Relaxed surfaces of Ca2MgNi16 (R3m)

Miller indices refer to the conventional cell with roughly a = 8.3 Å, c = 12.1 Å. A slab's termination, or an adsorbate's site, needn't be the most stable one. Unless it was free, the lattice is the bulk crystal's, which may come from another functional.

A (10-11) slab (4 Ca, 2 Mg and 32 Ni atoms, net moment 18.3 μB), relaxed in r2SCAN with the first 13 atoms held:
38
Lattice="6.2474 0 0 -0.7175 6.2061 0 0 0 26.4389" pbc="T T F"
Ni -0.304 5.837 11.269
Ni 2.774 3.095 11.598
Ni 0.476 3.501 12.461
Ni 2.107 5.331 12.461
Ni 1.649 1.279 12.755
Ca 4.811 1.28 12.756
Ni 4.449 4.421 12.755
Ni 0.101 5.477 13.683
Ca 2.454 3.38 14.65
Ni 2.774 0.315 14.681
Ni 5.536 3.415 14.681
Ni 0.476 1.215 14.996
Ni 4.377 5.594 14.996
Ni 0.875 4.787 7.624
Ca 3.199 2.716 8.276
Ni 0.04 2.786 8.582
Ni 2.767 5.846 8.582
Ni 1.162 0.545 8.859
Ni 5.122 4.989 8.859
Ni 5.131 0.995 9.7
Mg 1.253 4.45 10.066
Ni 2.821 0.79 10.628
Ni 5.069 3.313 10.628
Ni 0.814 1.99 10.662
Ni 3.647 5.169 10.662
Ni 4.461 1.592 15.884
Mg 0.501 5.121 16.207
Ni 2.124 1.401 16.804
Ni 0.105 2.635 16.846
Ni 4.382 3.935 16.804
Ni 2.924 5.799 16.846
Ni 5.952 0.264 17.503
Ni 2.074 3.718 17.812
Ni -0.232 4.204 18.567
Ni 1.327 5.954 18.567
Ni 0.959 1.905 18.831
Ni 3.747 5.035 18.831
Ca 4.113 1.902 18.99

A (10-11) slab (4 Ca, 2 Mg and 32 Ni atoms, net moment 18.3 μB), relaxed in r2SCAN with the first 13 atoms held:
38
Lattice="6.2474 0 0 -0.7175 6.2061 0 0 0 26.3996" pbc="T T F"
Ni 1.193 2.862 11.494
Ni 2.824 4.692 11.494
Ni 2.366 0.64 11.789
Ca 5.529 0.64 11.789
Ni 5.166 3.782 11.789
Ni 0.819 4.837 12.716
Ca 3.172 2.741 13.683
Ni 0.006 2.775 13.714
Ni 2.774 5.882 13.714
Ni 1.193 0.576 14.029
Ni 5.095 4.955 14.029
Ni 5.166 0.964 14.914
Mg 1.224 4.476 15.248
Ca 3.923 2.071 7.4
Ni 0.685 2.098 7.639
Ni 3.524 5.285 7.639
Ni -0.392 4.332 7.914
Ni 1.182 6.098 7.914
Ni 5.868 0.338 8.767
Mg 1.955 3.825 9.016
Ni 3.533 0.137 9.689
Ni 1.541 1.352 9.682
Ni 5.799 2.68 9.689
Ni 4.364 4.52 9.682
Ni 0.442 5.173 10.326
Ni 3.487 2.459 10.624
Ni 0.822 2.001 15.849
Ni 3.637 5.16 15.849
Ni 2.855 0.771 15.857
Ni 5.092 3.282 15.857
Ni -0.321 5.852 16.503
Ni 2.795 3.076 16.833
Ni 0.511 3.521 17.628
Ni 2.091 5.294 17.628
Ni 1.625 1.279 17.878
Ni 4.446 4.445 17.878
Ca 4.79 1.299 18.113
Ni 0.048 5.524 18.787

A (01-12) slab (6 Ca, 3 Mg and 48 Ni atoms, net moment 28.1 μB), relaxed in r2SCAN with the first 19 atoms held:
57
Lattice="6.2474 0 0 0 8.3124 0 0 0 27.9762" pbc="T T F"
Ni 2.366 4.156 12.119
Ca 5.529 4.156 12.119
Ni 5.812 1.226 12.215
Ni 5.812 7.087 12.215
Mg 1.942 0 12.675
Ni 3.491 2.08 12.692
Ni 3.491 6.232 12.692
Ni 4.36 0 13.602
Ni 1.193 2.45 13.572
Ni 1.193 5.863 13.572
Ni 0.414 0 14.509
Ni 5.166 2.052 14.452
Ni 5.166 6.261 14.452
Ni 2.824 1.224 14.931
Ca 3.172 4.156 14.947
Ni 2.824 7.089 14.931
Ni 0.006 4.156 14.994
Ni 0.819 2.034 15.857
Ni 0.819 6.278 15.857
Ca 6.219 0 7.447
Mg 2.757 4.156 7.692
Ni 3.059 0 7.795
Ni 0.256 2.972 7.79
Ni 0.256 5.34 7.79
Ni 4.207 1.996 8.241
Ni 4.207 6.317 8.241
Ni 1.902 1.779 8.877
Ni 1.902 6.533 8.877
Ni 5.017 4.156 9.038
Ni 1.254 4.156 9.803
Ni 5.862 2.094 9.899
Ni 5.862 6.218 9.899
Ni 3.504 2.951 10.34
Ni 3.504 5.361 10.34
Ni 0.737 0 10.353
Ca 3.882 0 10.408
Ni 1.531 2.119 11.228
Ni 1.531 6.194 11.228
Ni 1.661 0 16.743
Ca 4.806 0 16.727
Ni 5.086 2.93 16.778
Ni 5.086 5.383 16.778
Ni 2.779 2.072 17.309
Mg 1.18 4.156 17.302
Ni 2.779 6.241 17.309
Ni 0.495 1.692 18.199
Ni 0.495 6.62 18.199
Ni 3.692 4.156 18.25
Ni 4.479 2.082 18.981
Ni 4.479 6.231 18.981
Ni 5.939 4.156 19.242
Ni 2.069 2.953 19.436
Ni 2.069 5.359 19.436
Ni 5.637 0 19.536
Ca 2.503 0 19.756
Ni 0.093 2.093 20.422
Ni 0.093 6.22 20.422

A (11-20) slab (6 Ca, 3 Mg and 48 Ni atoms, net moment 27.7 μB), relaxed in r2SCAN with the first 19 atoms held:
57
Lattice="6.2474 0 0 1.4349 9.2177 0 0 0 26.2649" pbc="T T F"
Ni 5.965 0.096 11.668
Ni 2.706 2.813 11.666
Ni 5.054 6.062 12.149
Ni 2.039 0.574 12.523
Ni 0.364 2.334 12.494
Ni 4.711 3.739 12.477
Ni 2.756 5.183 12.518
Ni 1.081 6.943 12.547
Ni 5.429 8.348 12.564
Ni 4.337 1.453 12.892
Ni 6.682 4.705 13.373
Ni 3.423 7.422 13.375
Ca 0.001 0.001 14.599
Ni 3.164 0.001 14.599
Ca 2.358 2.829 14.599
Ni 5.524 2.876 14.599
Mg 4.306 5.166 14.599
Ni 1.888 6.092 14.599
Ni 5.834 7 14.599
Ni 6.892 4.586 7.848
Ni 3.212 7.563 7.883
Ni 4.377 1.47 8.312
Ni 2.088 0.647 8.38
Ni 6.603 2.306 8.425
Ni 4.766 3.777 8.437
Ni 2.819 5.258 8.41
Ni 7.286 6.86 8.393
Ni 5.382 8.359 8.354
Ni 5.045 6.075 8.663
Ni 7.522 9.184 9.014
Ni 2.634 2.921 9.064
Ni 1.172 1.465 10.417
Ni 3.865 4.606 10.439
Ni 6.24 7.485 10.421
Mg 3.586 0.548 10.479
Ni 5.122 2.403 10.464
Ca 6.964 4.624 10.521
Ca 3.084 7.426 10.539
Ni 6.68 4.715 15.828
Ni 3.427 7.415 15.826
Ni 4.332 1.439 16.27
Ni 0.41 2.325 16.643
Ni 4.654 3.744 16.62
Ni 2.055 0.551 16.747
Ni 2.733 5.178 16.72
Ni 1.088 6.93 16.663
Ni 5.422 8.36 16.652
Ni 5.047 6.051 17.057
Ni 5.935 0.111 17.582
Ni 2.71 2.752 17.605
Ni 5.157 2.411 18.434
Ni 6.164 7.487 18.644
Ni 3.98 4.502 18.652
Ca 3.053 7.464 18.723
Ni 1.1 1.496 18.764
Ca 0.727 4.547 18.784
Mg 3.653 0.635 18.991

A (0001) slab (6 Ca, 3 Mg and 48 Ni atoms, net moment 28.2 μB), relaxed in r2SCAN with the first 19 atoms held:
57
Lattice="8.3124 0 0 -4.1562 7.1988 0 0 0 26.0615" pbc="T T F"
Ca 0 4.799 11.51
Ni 2.45 0.001 11.72
Ni 5.863 0.001 11.72
Ni 1.226 2.121 11.72
Ni 7.087 2.121 11.72
Ni 2.932 5.077 11.72
Ni 5.38 5.077 11.72
Ca 4.156 2.4 11.828
Ni 0 0 12.939
Ni 4.156 0.003 13.573
Ni 2.08 3.598 13.573
Ni 6.232 3.598 13.573
Ni 0 2.349 13.715
Ni -2.122 6.024 13.715
Ni 2.122 6.024 13.715
Ni 2.052 1.185 13.853
Ni 6.261 1.185 13.853
Ni 4.156 4.83 13.853
Mg 0 4.799 14.552
Ca 0 0 7.399
Ca 0 4.799 7.719
Ni 2.991 0.338 7.817
Ni 5.321 0.338 7.817
Ni 1.788 2.421 7.817
Ni 6.524 2.421 7.817
Ni 2.953 4.439 7.817
Ni 5.359 4.439 7.817
Ni 4.156 2.4 8.606
Ni 0 2.404 9.518
Ni -2.074 5.997 9.518
Ni 2.074 5.997 9.518
Ni 2.126 1.228 9.737
Ni 6.186 1.228 9.737
Ni 4.156 4.743 9.737
Ni 4.156 0.009 9.904
Ni 2.086 3.595 9.904
Ni 6.226 3.595 9.904
Mg 0 0 10.53
Ca 4.156 2.4 15.594
Ni -1.235 2.694 15.705
Ni 1.235 2.694 15.705
Ni -2.441 4.782 15.705
Ni 2.441 4.782 15.705
Ni -1.206 6.922 15.705
Ni 1.206 6.922 15.705
Ca 0 0 15.829
Ni 0 4.799 17.048
Ni 2.145 1.239 17.479
Ni 6.167 1.239 17.479
Ni 4.156 4.722 17.479
Ni 0 2.371 17.684
Ni -2.075 3.601 17.714
Ni 2.075 3.601 17.714
Ni -2.103 6.013 17.684
Ni 2.103 6.013 17.684
Ni 0 7.195 17.714
Mg 4.156 2.4 18.804

A (11-23) slab (8 Ca, 4 Mg and 64 Ni atoms, net moment 37.7 μB), relaxed in r2SCAN with the first 27 atoms held:
76
Lattice="6.2474 0 0 -0.7175 13.2932 0 0 0 27.0633" pbc="T T F"
Ca 3.172 6.477 11.94
Ni 0.006 6.494 11.983
Ni 2.774 13.139 11.986
Ni 4.36 2.112 12.118
Ni 0.819 8.783 12.057
Ni 5.166 4.332 12.205
Ni 1.649 10.993 12.168
Ca 4.811 10.993 12.169
Ni 2.824 3.721 12.941
Ni 0.476 13.097 12.939
Ni 0.414 2.427 12.969
Ni 5.095 8.278 13.274
Ni 2.774 9.245 13.426
Ni 0.819 4.802 13.529
Ni 5.166 0.483 13.628
Ni 2.824 1.425 13.789
Ni 5.095 5.978 14.124
Mg 1.224 7.288 14.131
Ni 0.476 9.896 14.123
Ca 2.454 11.974 14.822
Ni 0.819 0.986 14.939
Ni 2.774 5.342 14.868
Ni 5.536 11.99 14.865
Ni 3.642 7.609 15
Ni 1.649 3.196 15.05
Ca 4.811 3.196 15.051
Ni 4.449 9.828 15.087
Ni -0.472 10.653 7.702
Ni 3.454 11.609 7.856
Mg 2.031 9.423 8.05
Ni 1.179 12.078 8.403
Ni -0.43 8.416 8.52
Ca 3.929 1.142 8.906
Ni 0.778 0.983 9.154
Ni 1.584 3.266 9.206
Ca 5.484 5.432 9.176
Ni 3.506 7.623 9.269
Ni 4.315 9.933 9.299
Ni 2.319 5.556 9.435
Ni 5.119 12.196 9.407
Ni 1.197 7.596 9.964
Ni 0.545 10.173 10.032
Ni 2.806 11.565 10.09
Ni 5.855 2.78 10.425
Ni 3.483 3.784 10.563
Ni 0.803 12.604 10.649
Ni 5.155 8.295 10.797
Ni 2.769 9.259 10.898
Ni 5.799 0.506 11.241
Mg 1.973 1.785 11.247
Ni 1.173 4.395 11.224
Ni 0.502 5.277 15.845
Ni 2.146 9.227 15.834
Ni -0.322 7.898 15.899
Ni 5.086 0.467 16.112
Ni 2.77 1.47 16.297
Ni 0.115 10.304 16.399
Ni 4.456 5.94 16.476
Ni 2.054 6.925 16.619
Ni 0.478 2.143 17.003
Ni 4.371 11.438 16.981
Mg 0.482 12.789 16.983
Ni 5.608 4.186 17.706
Ni 0.064 6.481 17.832
Ni 2.073 10.793 17.753
Ni 4.457 2.046 17.866
Ca 2.479 4.266 17.896
Ni 0.888 8.693 17.865
Ni 2.933 13.126 17.88
Ca 4.065 8.584 18.047
Ni 2.042 1.371 18.589
Ni 5.927 0.209 18.71
Ni -0.228 10.895 18.658
Ni 0.071 2.515 19.227
Ni 3.803 11.517 19.246
Ni 1.331 12.405 19.383

A (02-21) slab (6 Ca, 3 Mg and 48 Ni atoms, net moment 28.3 μB), relaxed in r2SCAN with the first 21 atoms held:
57
Lattice="8.3124 0 0 -4.1562 8.3517 0 0 0 24.7188" pbc="T T F"
Ca 0 3.528 10.314
Ni 2.104 1.592 11.001
Ni 6.208 1.592 11.001
Ni 4.156 5.781 10.958
Mg 0 6.442 11.188
Ni -2.45 7.56 11.522
Ni 2.45 7.56 11.522
Ni 4.156 0.376 11.873
Ni 0 0.984 12.053
Ni -2.08 5.159 12.057
Ni 2.08 5.159 12.057
Ca 4.156 3.143 12.703
Ni -1.226 2.959 12.939
Ni 1.226 2.959 12.939
Ni 2.122 0.782 13.221
Ni 6.19 0.782 13.221
Ni 0 4.936 13.294
Ni -1.224 6.95 13.556
Ni 1.224 6.95 13.556
Ca 4.156 6.67 13.761
Ni 4.156 0.571 14.405
Mg 4.156 3.116 7.571
Ni 0 2.899 7.683
Ni -2.182 6.715 7.673
Ni 2.182 6.715 7.673
Ni -1.798 4.4 8.065
Ni 1.798 4.4 8.065
Ni 4.156 5.445 8.527
Ni 0 6.142 8.516
Ni 2.029 2.101 8.683
Ni 6.283 2.101 8.683
Ca 0 0.028 9.173
Ni -1.22 8.175 9.406
Ni 1.22 8.175 9.406
Ni 4.156 1.778 9.821
Ni -2.106 5.986 9.788
Ni 2.106 5.986 9.788
Ni 2.95 3.805 10.104
Ni 5.363 3.805 10.104
Ni -2.031 4.742 14.452
Ni 2.031 4.742 14.452
Mg 0 1.235 14.568
Ni 2.483 2.381 14.96
Ni 5.829 2.381 14.96
Ni 0 3.527 15.354
Ni 4.156 4.155 15.55
Ni -2.084 8.312 15.528
Ni 2.084 8.312 15.528
Ni -2.938 6.117 16.201
Ni 2.938 6.117 16.201
Ca 0 6.275 16.203
Ni 2.028 3.981 16.638
Ni 6.285 3.981 16.638
Ni 4.156 8.069 16.649
Ni 1.154 1.798 16.782
Ni 7.159 1.798 16.782
Ca 4.156 1.731 17.186

A (01-11) slab (10 Ca, 5 Mg and 80 Ni atoms, net moment 48.5 μB), relaxed in r2SCAN with the first 28 atoms held:
95
Lattice="8.3124 0 0 -4.1562 13.9931 0 0 0 25.1895" pbc="T T F"
Ni -1.226 7.859 10.794
Ni 1.226 7.859 10.794
Ni 0 13.712 11.182
Ni 0 0.264 11.506
Ni 4.156 5.183 11.627
Ni 0 9.688 11.625
Mg 0 5.767 12.012
Ni -1.224 11.575 12.375
Ni 1.224 11.575 12.375
Ni 2.08 4.31 12.539
Ni 6.232 4.31 12.539
Ca 4.156 11.253 12.505
Ni 2.45 6.769 12.612
Ni 5.863 6.769 12.612
Ni -2.034 13.774 12.589
Ni 2.034 13.774 12.589
Ca 4.156 2.197 12.669
Ni -2.052 9.207 12.694
Ni 2.052 9.207 12.694
Ni 1.226 1.961 12.852
Ni 7.087 1.961 12.852
Ni 0 7.814 13.24
Ni 4.156 8.359 13.564
Ni 0 3.789 13.683
Ni 0 13.277 13.684
Mg 4.156 13.861 14.07
Ni -1.224 5.677 14.433
Ni 1.224 5.677 14.433
Mg 4.156 3.427 7.693
Ni 4.156 7.433 7.72
Ni 0 3.206 7.767
Ca 0 8.942 8.212
Ca 0 0.016 8.41
Ni 2.006 2.185 8.548
Ni 6.306 2.185 8.548
Ni 1.786 4.607 8.473
Ni 6.526 4.607 8.473
Ni 2.947 9.3 8.479
Ni 5.366 9.3 8.479
Ni -2.132 11.546 8.478
Ni 2.132 11.546 8.478
Ni 2.15 7.018 8.71
Ni 6.162 7.018 8.71
Ni -1.239 13.785 8.834
Ni 1.238 13.785 8.835
Ni 4.156 5.471 9.147
Ni 0 6.14 9.344
Ni 4.156 1.622 9.545
Ni 4.156 11.127 9.576
Mg 0 11.647 9.869
Ni 2.958 3.509 10.306
Ni 5.354 3.509 10.306
Ca 0 3.185 10.492
Ni 2.101 5.661 10.544
Ni 6.212 5.661 10.544
Ni -2.062 10.212 10.481
Ni 2.062 10.212 10.481
Ni -2.446 12.671 10.523
Ni 2.446 12.67 10.523
Ni 2.1 1.124 10.651
Ni 6.212 1.124 10.651
Ca 4.156 8.064 10.687
Ca 4.156 5.389 14.451
Ni -2.051 12.424 14.603
Ni 2.051 12.424 14.603
Ni 2.477 0.884 14.691
Ni 5.836 0.884 14.691
Ni -2.059 7.864 14.674
Ni 2.059 7.864 14.674
Ca 0 10.264 14.695
Ni 2.04 3.309 14.757
Ni 6.272 3.309 14.757
Ni -2.95 10.029 14.901
Ni 2.951 10.029 14.901
Ni 0 1.908 15.365
Ni 4.156 2.425 15.679
Ni 4.156 11.942 15.71
Ni 0 7.39 15.828
Ni -2.942 13.817 16.381
Ni 2.943 13.817 16.381
Ni 2.032 6.385 16.519
Ni 6.281 6.385 16.519
Mg 4.157 7.722 16.494
Ni 2.038 2.063 16.703
Ni 6.275 2.063 16.703
Ni 2.974 4.282 16.725
Ni 5.339 4.282 16.724
Ni -2.07 11.32 16.702
Ni 2.07 11.321 16.702
Ni -1.791 8.905 16.767
Ni 1.792 8.905 16.767
Ca 0 13.533 16.789
Ca 0 4.338 16.916
Ni 4.156 10.089 17.03
Ni 0 10.368 17.395
